Relaxed surfaces of GeBeN2 (P41212)

Miller indices refer to the conventional cell with roughly a = 5.1 Å, c = 5.9 Å. A slab's termination, or an adsorbate's site, needn't be the most stable one. Unless it was free, the lattice is the bulk crystal's, which may come from another functional.

A (100) slab (12 Be, 12 Ge and 24 N atoms), relaxed in r2SCAN:
48
Lattice="5.1018 0 0 0 5.8941 0 0 0 27.4645" pbc="T T F"
N 3.516 4.473 7.086
N 3.363 1.393 7.191
Ge 1.773 4.436 7.213
Be 1.792 1.466 7.289
N 0.95 2.887 7.536
Be 4.16 0.042 7.609
N 0.882 0.062 7.621
Ge 4.188 2.873 7.679
Ge 0.839 0.007 9.539
N 4.245 3.001 9.629
N 4.122 5.837 9.619
Be 0.858 2.952 9.674
N 1.656 4.373 10.17
N 1.568 1.532 10.256
Ge 3.439 1.49 10.297
Be 3.505 4.411 10.265
Be 1.637 1.479 12.116
Ge 1.682 4.423 12.054
N 3.538 4.464 12.109
N 3.441 1.436 12.185
N 0.897 0.05 12.719
Be 4.17 0.006 12.8
N 0.987 2.904 12.818
Ge 4.223 2.945 12.874
Ge 0.879 5.892 14.591
N 4.115 5.851 14.647
Be 0.931 2.953 14.665
N 4.205 2.997 14.745
N 1.661 4.383 15.28
Be 3.464 4.426 15.349
N 1.564 1.517 15.356
Ge 3.42 1.476 15.411
Be 1.597 1.464 17.2
Ge 1.663 4.437 17.167
N 3.533 4.479 17.209
N 3.446 1.425 17.294
Be 4.244 0.005 17.791
N 0.857 0.054 17.835
N 0.98 2.89 17.845
Ge 4.263 2.954 17.925
N 4.22 3.009 19.843
Ge 0.913 5.821 19.786
Be 0.942 2.989 19.856
N 4.152 5.834 19.928
Be 3.31 4.413 20.175
Ge 3.329 1.489 20.251
N 1.738 4.34 20.274
N 1.586 1.526 20.379
